Relaxed structures: C2/c Ta2O5(110) on Pm-3m PbTiO3(100)

2 cells of Ta2O5(110) on 5 of PbTiO3(100), with [001] along [011]; the film is strained by +5.0% and +0.3% in the plane and −1.8% along its normal. The learned potential PET-MAD placed the film on the substrate, for up to three pairs of terminations. DFT then relaxed up to 6 Å on each side of the interface, with the rest of the substrate held and the rest of the film rigid, and the same atoms of each slab alone.

The interface (155 O, 25 Pb, 32 Ta and 25 Ti atoms), relaxed in r2SCAN+rVV10:
237
Lattice="3.9296 3.9296 0 -11.7887 7.8592 0 0 0 50.4" pbc="T T F"
O -2.101 1.958 6.963
O 1.829 1.958 6.963
Pb -3.491 3.977 6.977
Pb 0.438 3.977 6.977
O -6.03 5.887 6.963
O -2.101 5.888 6.963
Pb -11.351 7.907 6.977
Pb -7.421 7.907 6.977
Pb -3.491 7.907 6.977
O -6.03 9.817 6.963
Ti -1.837 1.986 8.837
O -2.087 3.921 8.846
O 1.842 3.921 8.846
Ti -5.766 5.916 8.837
Ti -1.836 5.916 8.837
O -9.947 7.851 8.846
O -6.017 7.851 8.846
O -2.087 7.851 8.846
Ti -9.696 9.846 8.837
Ti -5.766 9.846 8.837
O -0.039 1.934 8.884
O -7.899 5.864 8.884
O -3.969 5.864 8.884
O -0.039 5.864 8.884
O -7.899 9.793 8.884
O -2.051 1.951 10.859
O 1.879 1.951 10.859
Pb -3.72 3.962 10.891
Pb 0.21 3.962 10.891
O -5.98 5.88 10.859
O -2.051 5.88 10.859
Pb -11.579 7.891 10.891
Pb -7.649 7.891 10.891
Pb -3.72 7.891 10.891
O -5.981 9.81 10.859
Ti -1.965 1.965 12.82
O 0 1.965 12.82
Ti 1.965 1.965 12.82
O -5.894 3.93 12.82
O -1.965 3.93 12.82
O 1.965 3.93 12.82
O -7.859 5.894 12.82
Ti -5.894 5.894 12.82
O -3.93 5.894 12.82
Ti -1.965 5.894 12.82
O 0 5.894 12.82
O -9.824 7.859 12.82
O -5.894 7.859 12.82
O -7.859 9.824 12.82
Ti -5.894 9.824 12.82
Pb 0 0 14.785
O -1.965 1.965 14.785
O 1.965 1.965 14.785
Pb -3.93 3.93 14.785
Pb 0 3.93 14.785
O -5.894 5.894 14.785
O -1.965 5.894 14.785
Pb -7.859 7.859 14.785
Pb -3.93 7.859 14.785
O -5.894 9.824 14.785
Ti -1.965 1.965 16.749
O 0 1.965 16.749
Ti 1.965 1.965 16.749
O -5.894 3.93 16.749
O -1.965 3.93 16.749
O 1.965 3.93 16.749
O -7.859 5.894 16.749
Ti -5.894 5.894 16.749
O -3.93 5.894 16.749
Ti -1.965 5.894 16.749
O 0 5.894 16.749
O -9.824 7.859 16.749
O -5.894 7.859 16.749
O -7.859 9.824 16.749
Ti -5.894 9.824 16.749
Pb 0 0 18.714
O -1.965 1.965 18.714
O 1.965 1.965 18.714
Pb -3.93 3.93 18.714
Pb 0 3.93 18.714
O -5.894 5.894 18.714
O -1.965 5.894 18.714
Pb -7.859 7.859 18.714
Pb -3.93 7.859 18.714
O -5.894 9.824 18.714
Ti -2.012 1.996 20.63
O -7.827 5.827 20.565
O 0.012 5.765 20.61
O -9.77 7.85 20.594
O -0.023 1.93 20.709
Ti 1.881 1.991 20.738
O -1.98 3.866 20.666
O -3.885 5.854 20.737
Ti -5.932 5.986 20.706
Ti -1.965 5.96 20.653
O -1.893 7.804 20.668
O -5.846 7.858 20.68
O -7.814 9.798 20.722
Ti -5.912 9.912 20.674
O 1.973 3.889 20.768
Pb -7.865 7.986 22.543
Pb -0.13 4.011 22.63
Pb -4.008 4.205 22.583
O -5.984 5.817 22.577
Pb -3.976 8.107 22.572
O -2.191 2.029 22.735
O -1.8 5.777 22.673
O -9.821 9.637 22.672
O -5.623 9.892 22.653
Pb -7.925 11.665 22.76
O -3.886 5.958 24.242
O -7.673 9.729 24.322
O -0.064 1.696 24.44
O 1.965 3.813 24.376
Ti -2.065 1.83 24.515
Ti -2.036 6.198 24.546
O -5.992 7.875 24.511
O -5.851 4.022 24.561
Ti 1.71 2.022 24.667
Ti -5.696 5.987 24.827
O -9.546 7.88 24.83
Ti -5.789 9.913 24.753
O -0.147 5.514 24.9
O -7.739 6.222 25.003
O -1.91 3.566 25.094
Ta -7.687 8.126 25.855
O -8.984 9.646 26.367
O 0.583 3.11 26.539
O -2.409 5.826 26.453
O -5.239 6.279 26.51
O -6.293 9.358 26.461
Ta -0.801 4.381 26.617
O -3.631 8.453 27.262
O 2.506 4.677 27.41
O -7.942 7.249 27.521
O 0.078 5.684 27.6
Ta -3.684 6.546 27.724
Ta 2.108 2.76 27.869
O -1.735 3.518 28.027
O -10.381 8.973 28.543
O -4.282 4.976 28.604
Ta -2.238 1.845 28.735
Ta -8.124 5.677 28.66
O -2.247 6.849 29.007
O -8.146 10.69 28.98
O -4.901 7.744 29.249
O 1.039 3.773 29.317
O -6.651 5.686 29.776
O -9.487 6.608 29.761
O -0.699 1.646 29.948
Ta -4.924 3.86 30.034
Ta -10.892 7.85 29.994
O -3.519 2.681 30.084
Ta 0.197 3.206 30.998
O -1.287 4.393 30.954
Ta -5.659 7.147 30.978
O -7.169 8.307 30.963
O -4.173 5.507 31.111
O -10.025 9.395 31.095
O -2.014 7.295 31.711
O -7.908 11.224 31.711
O 1.369 4.244 32.005
O -4.525 8.173 32.005
Ta -2.49 5.243 32.192
Ta -8.384 9.172 32.192
O -0.447 2.144 32.486
O -6.342 6.074 32.486
O -3.093 3.652 32.933
O -8.987 7.582 32.933
Ta 2.876 4.486 33.231
Ta -3.018 8.416 33.231
O -0.981 5.483 33.416
O -6.875 9.413 33.416
O 2.403 2.432 33.709
O -3.491 6.362 33.709
O -5.3 4.222 34.331
O -11.194 8.151 34.331
Ta -3.774 2.597 34.459
O 1.65 5.338 34.468
Ta -9.668 6.527 34.459
O -4.244 9.268 34.468
Ta 1.489 1.866 35.385
O -0.003 3.054 35.376
Ta -4.405 5.795 35.385
O -5.897 6.983 35.376
O -2.878 4.168 35.515
O -8.772 8.098 35.515
O -0.755 5.958 36.135
O -6.649 9.887 36.135
O 2.628 2.906 36.429
O -3.266 6.836 36.429
Ta -1.231 3.906 36.616
Ta -7.125 7.835 36.616
O -5.083 4.737 36.91
O -10.977 8.667 36.91
O -1.834 2.315 37.357
O -7.729 6.245 37.357
Ta -1.759 7.079 37.654
Ta -7.653 11.008 37.654
O 0.278 4.146 37.84
O -5.616 8.076 37.84
O -2.232 5.025 38.133
O -8.127 8.954 38.133
O -4.03 2.906 38.789
O 2.914 4.025 38.848
Ta 1.417 5.198 38.84
O -9.925 6.835 38.789
O -2.98 7.954 38.848
Ta -4.478 9.127 38.84
O 1.354 1.73 39.84
O -4.541 5.66 39.84
O -1.574 2.823 39.885
Ta -3.137 4.467 39.884
O -7.469 6.753 39.885
Ta -9.031 8.397 39.884
O 0.654 4.578 40.559
O -5.241 8.508 40.559
O -1.914 5.48 40.938
O -7.809 9.409 40.938
Ta -0.033 2.725 41.016
Ta -5.927 6.654 41.016
O -3.696 3.278 41.405
O -9.59 7.208 41.405
O -0.52 0.883 41.542
O -6.415 4.812 41.542
Ta -0.473 5.683 42.241
Ta -6.367 9.612 42.241
O 1.599 2.519 42.273
O -4.296 6.449 42.273
O -0.796 3.688 42.426
O -6.691 7.617 42.426
Ta 2.635 3.85 42.872
Ta -3.26 7.779 42.872
O 1.258 5.08 43.331
O -4.637 9.009 43.331
O -1.678 6.691 43.419
O -7.573 10.62 43.419

The strained slab of C2/c Ta2O5(110) alone (80 O and 32 Ta atoms), relaxed in r2SCAN+rVV10:
112
Lattice="3.9296 3.9296 0 -11.7887 7.8592 0 0 0 30.24" pbc="T T F"
O -2.56 5.642 6.625
O -8.454 9.571 6.625
O 0.417 3.305 6.704
O -5.478 7.234 6.704
Ta -0.976 4.525 7.148
Ta -6.87 8.455 7.148
O 2.444 4.716 7.607
O -3.45 8.645 7.607
Ta 2.139 2.715 7.794
O 0.044 5.848 7.781
Ta -3.756 6.644 7.794
O -5.85 9.777 7.781
O -1.74 3.567 8.486
O -7.634 7.496 8.487
O -4.455 5.121 8.649
O -10.349 9.05 8.649
Ta -2.244 1.736 9.037
Ta -8.138 5.665 9.037
O -2.316 6.867 9.103
O -8.211 10.796 9.103
O 1.01 3.812 9.486
O -4.884 7.742 9.486
O -0.695 1.64 10.162
O -3.614 2.739 10.208
Ta -5.022 3.938 10.168
O -6.59 5.57 10.162
O -9.508 6.669 10.208
Ta -10.917 7.867 10.168
Ta 0.242 3.197 11.201
O -1.253 4.376 11.18
Ta -5.652 7.127 11.201
O -7.148 8.306 11.18
O -4.127 5.494 11.258
O -10.021 9.423 11.258
O -1.994 7.294 11.909
O -7.888 11.224 11.909
O 1.389 4.243 12.202
O -4.505 8.173 12.202
Ta -2.47 5.242 12.389
Ta -8.364 9.172 12.389
O -0.427 2.144 12.683
O -6.322 6.074 12.683
O -3.073 3.651 13.131
O -8.967 7.581 13.131
Ta 2.896 4.486 13.428
Ta -2.998 8.415 13.428
O -0.961 5.483 13.613
O -6.855 9.412 13.613
O 2.423 2.432 13.907
O -3.471 6.361 13.907
O -5.28 4.221 14.529
O -11.174 8.151 14.529
Ta -3.754 2.597 14.657
O 1.67 5.337 14.666
Ta -9.648 6.526 14.657
O -4.225 9.267 14.666
Ta 1.509 1.865 15.583
O 0.017 3.053 15.573
Ta -4.385 5.795 15.583
O -5.877 6.983 15.573
O -2.858 4.168 15.712
O -8.752 8.097 15.712
O -0.735 5.957 16.332
O -6.63 9.887 16.332
O 2.648 2.906 16.626
O -3.246 6.836 16.626
Ta -1.211 3.905 16.813
Ta -7.105 7.835 16.813
O -5.063 4.737 17.107
O -10.957 8.666 17.107
O -1.814 2.314 17.554
O -7.709 6.244 17.554
Ta -1.739 7.078 17.852
Ta -7.633 11.008 17.852
O 0.298 4.146 18.037
O -5.596 8.075 18.037
O -2.213 5.024 18.33
O -8.107 8.954 18.33
O -4.011 2.905 18.986
O 2.934 4.024 19.045
Ta 1.437 5.197 19.038
O -9.905 6.835 18.986
O -2.961 7.954 19.045
Ta -4.458 9.127 19.038
O 1.374 1.729 20.038
O -4.521 5.659 20.038
O -1.554 2.823 20.082
Ta -3.117 4.467 20.082
O -7.449 6.753 20.082
Ta -9.011 8.396 20.082
O 0.674 4.577 20.757
O -5.221 8.507 20.757
O -1.894 5.479 21.135
O -7.789 9.409 21.135
Ta -0.013 2.724 21.214
Ta -5.907 6.654 21.214
O -3.676 3.278 21.603
O -9.57 7.207 21.603
O -0.5 0.882 21.739
O -6.395 4.812 21.739
Ta -0.453 5.682 22.439
Ta -6.347 9.612 22.439
O 1.619 2.519 22.471
O -4.276 6.449 22.471
O -0.776 3.687 22.624
O -6.671 7.617 22.624
Ta 2.655 3.849 23.069
Ta -3.24 7.779 23.069
O 1.277 5.079 23.528
O -4.617 9.009 23.528
O -1.659 6.69 23.616
O -7.553 10.62 23.616

The interface (155 O, 25 Pb, 32 Ta and 25 Ti atoms), relaxed in r2SCAN+rVV10:
237
Lattice="3.9296 3.9296 0 -11.7887 7.8592 0 0 0 50.4" pbc="T T F"
O 0.057 2.022 6.738
O -5.832 3.98 6.742
O -1.902 3.98 6.742
O 2.028 3.98 6.742
O -7.802 5.951 6.738
O -3.872 5.951 6.738
O 0.057 5.951 6.738
O -9.761 7.91 6.742
O -5.832 7.91 6.742
O -7.802 9.881 6.738
Ti -2.044 1.895 6.882
Ti 1.885 1.895 6.882
Ti -5.974 5.824 6.882
Ti -2.044 5.824 6.882
Ti -5.974 9.754 6.882
Pb -4.052 3.828 8.574
Pb -0.122 3.829 8.574
Pb 3.807 3.828 8.574
Pb -7.982 7.758 8.574
Pb -4.052 7.758 8.574
O -1.912 2.011 8.707
O -5.841 5.941 8.707
O -1.912 5.941 8.707
O -9.771 9.871 8.707
O -5.841 9.871 8.707
Ti -2.035 1.903 10.727
Ti 1.895 1.903 10.727
O 0.043 2.012 10.705
O -5.838 3.965 10.707
O -1.908 3.965 10.707
O 2.021 3.965 10.707
Ti -5.965 5.833 10.727
Ti -2.035 5.833 10.727
O -7.817 5.941 10.705
O -3.887 5.941 10.705
O 0.042 5.941 10.705
O -9.768 7.894 10.707
O -5.838 7.894 10.707
Ti -5.965 9.762 10.727
O -7.817 9.871 10.705
Pb 0 0 12.648
O -1.965 1.965 12.648
O 1.965 1.965 12.648
Pb -3.93 3.93 12.648
Pb 0 3.93 12.648
O -5.894 5.894 12.648
O -1.965 5.894 12.648
Pb -7.859 7.859 12.648
Pb -3.93 7.859 12.648
O -5.894 9.824 12.648
Ti -1.965 1.965 14.613
O 0 1.965 14.613
Ti 1.965 1.965 14.613
O -5.894 3.93 14.613
O -1.965 3.93 14.613
O 1.965 3.93 14.613
O -7.859 5.894 14.613
Ti -5.894 5.894 14.613
O -3.93 5.894 14.613
Ti -1.965 5.894 14.613
O 0 5.894 14.613
O -9.824 7.859 14.613
O -5.894 7.859 14.613
O -7.859 9.824 14.613
Ti -5.894 9.824 14.613
Pb 0 0 16.577
O -1.965 1.965 16.577
O 1.965 1.965 16.577
Pb -3.93 3.93 16.577
Pb 0 3.93 16.577
O -5.894 5.894 16.577
O -1.965 5.894 16.577
Pb -7.859 7.859 16.577
Pb -3.93 7.859 16.577
O -5.894 9.824 16.577
Ti -1.965 1.965 18.542
O 0 1.965 18.542
Ti 1.965 1.965 18.542
O -5.894 3.93 18.542
O -1.965 3.93 18.542
O 1.965 3.93 18.542
O -7.859 5.894 18.542
Ti -5.894 5.894 18.542
O -3.93 5.894 18.542
Ti -1.965 5.894 18.542
O 0 5.894 18.542
O -9.824 7.859 18.542
O -5.894 7.859 18.542
O -7.859 9.824 18.542
Ti -5.894 9.824 18.542
O -1.942 1.986 20.456
Pb -3.822 3.725 20.531
Pb -0.084 3.845 20.503
O -5.951 5.963 20.538
O -2.012 6.028 20.46
Pb -7.959 7.694 20.54
Pb -3.83 7.7 20.469
Pb -7.847 11.654 20.53
O -9.723 9.798 20.575
O -5.912 9.933 20.579
O -2.027 3.972 22.245
Ti 1.9 1.902 22.444
O 0.028 2.211 22.367
Ti -5.838 5.848 22.362
O 0.018 5.866 22.362
O -3.957 6.059 22.406
Ti -1.92 1.866 22.539
Ti -1.905 5.791 22.489
O 2.168 3.93 22.605
O -5.891 4.012 22.569
O -7.821 6.017 22.6
O -10.108 7.929 22.629
O -5.822 7.842 22.742
Ti -5.854 9.679 22.668
O -7.944 9.706 22.79
O -1.83 2.242 24.3
O -2.161 5.751 24.305
Pb -3.695 7.597 24.364
Pb -0.133 3.857 24.451
O -5.837 10.03 24.467
Pb -7.762 11.413 24.483
Pb -3.73 3.778 24.621
Pb -7.925 7.622 24.69
O 1.373 2.035 24.854
O -5.166 5.747 25.014
O -0.48 3.23 26.713
O -6.525 7.175 26.749
O -9.108 8.471 26.735
Ta 1.267 1.966 26.807
O -3.387 4.541 26.817
Ta -4.89 5.903 26.929
O 2.222 3.295 27.533
O -3.765 7.204 27.511
O -1.359 6.074 27.587
O -7.201 10.013 27.65
Ta -1.686 4.117 27.933
O 0.344 0.977 28.125
Ta -7.582 8.081 28.065
O -5.707 4.931 28.279
O -2.402 2.551 28.707
O -8.317 6.477 28.765
Ta -2.174 7.103 28.953
Ta -8.01 11.12 28.952
O -0.276 4.336 29.236
O -6.126 8.227 29.292
O -2.855 5.245 29.495
O -8.738 9.206 29.514
O -4.582 3.12 30.127
O 2.394 4.18 30.132
Ta 0.969 5.364 30.218
O -10.466 7.075 30.161
O -3.505 8.05 30.183
Ta -4.882 9.278 30.261
O 0.764 1.916 31.187
Ta -3.631 4.652 31.219
O -5.128 5.826 31.198
Ta -9.533 8.598 31.222
O -2.104 3.008 31.303
O -7.988 6.941 31.324
O 0.034 4.816 31.943
O -5.86 8.746 31.943
O -2.477 5.695 32.237
O -8.371 9.624 32.237
Ta -0.441 2.764 32.424
Ta -6.336 6.694 32.424
O -4.293 3.596 32.718
O -10.188 7.526 32.718
O -1.045 1.174 33.166
O -6.939 5.103 33.166
Ta -0.97 5.938 33.463
Ta -6.864 9.867 33.463
O 1.067 3.005 33.648
O -4.827 6.935 33.648
O -1.443 3.884 33.942
O -7.338 7.813 33.942
O 0.678 5.673 34.563
O -5.216 9.603 34.563
Ta 2.204 4.049 34.692
O -2.196 6.789 34.701
Ta -3.69 7.978 34.692
O -8.091 10.719 34.701
Ta -2.357 3.317 35.618
O -3.849 4.505 35.608
Ta -8.251 7.247 35.618
O -9.743 8.435 35.608
O -0.829 1.69 35.747
O -6.724 5.62 35.747
O 1.293 3.479 36.367
O -4.601 7.409 36.367
O -1.218 4.358 36.661
O -7.112 8.287 36.661
Ta 0.817 1.427 36.848
Ta -5.077 5.357 36.848
O -3.034 2.259 37.142
O -8.929 6.189 37.142
O -1.751 7.696 37.589
O -7.645 11.625 37.589
Ta 0.289 4.601 37.887
Ta -5.605 8.53 37.887
O -3.568 5.598 38.072
O -9.462 9.527 38.072
O -0.184 2.547 38.365
O -6.079 6.476 38.365
O 1.947 4.357 39.021
O -3.947 8.287 39.021
O -0.932 5.476 39.08
Ta -2.429 6.649 39.072
O -6.826 9.406 39.08
Ta -8.324 10.579 39.072
Ta -1.089 1.989 40.117
O -2.492 3.181 40.072
O -5.42 4.275 40.117
Ta -6.983 5.919 40.117
O -8.387 7.111 40.072
O -11.315 8.204 40.117
O -3.192 6.029 40.792
O -9.087 9.959 40.792
O 0.134 3.002 41.17
Ta -3.879 4.176 41.248
O -5.761 6.931 41.17
Ta -9.773 8.106 41.248
O 2.282 4.73 41.638
O -3.612 8.659 41.638
O -0.437 6.264 41.774
O -6.331 10.193 41.774
Ta 1.575 3.204 42.473
O -2.247 3.971 42.505
Ta -4.319 7.134 42.473
O -8.142 7.9 42.505
O -4.642 5.139 42.658
O -10.537 9.069 42.658
Ta -1.211 5.301 43.104
Ta -7.106 9.231 43.104
O -2.589 6.531 43.563
O -8.483 10.461 43.563
O 0.37 4.212 43.651
O -5.525 8.142 43.651
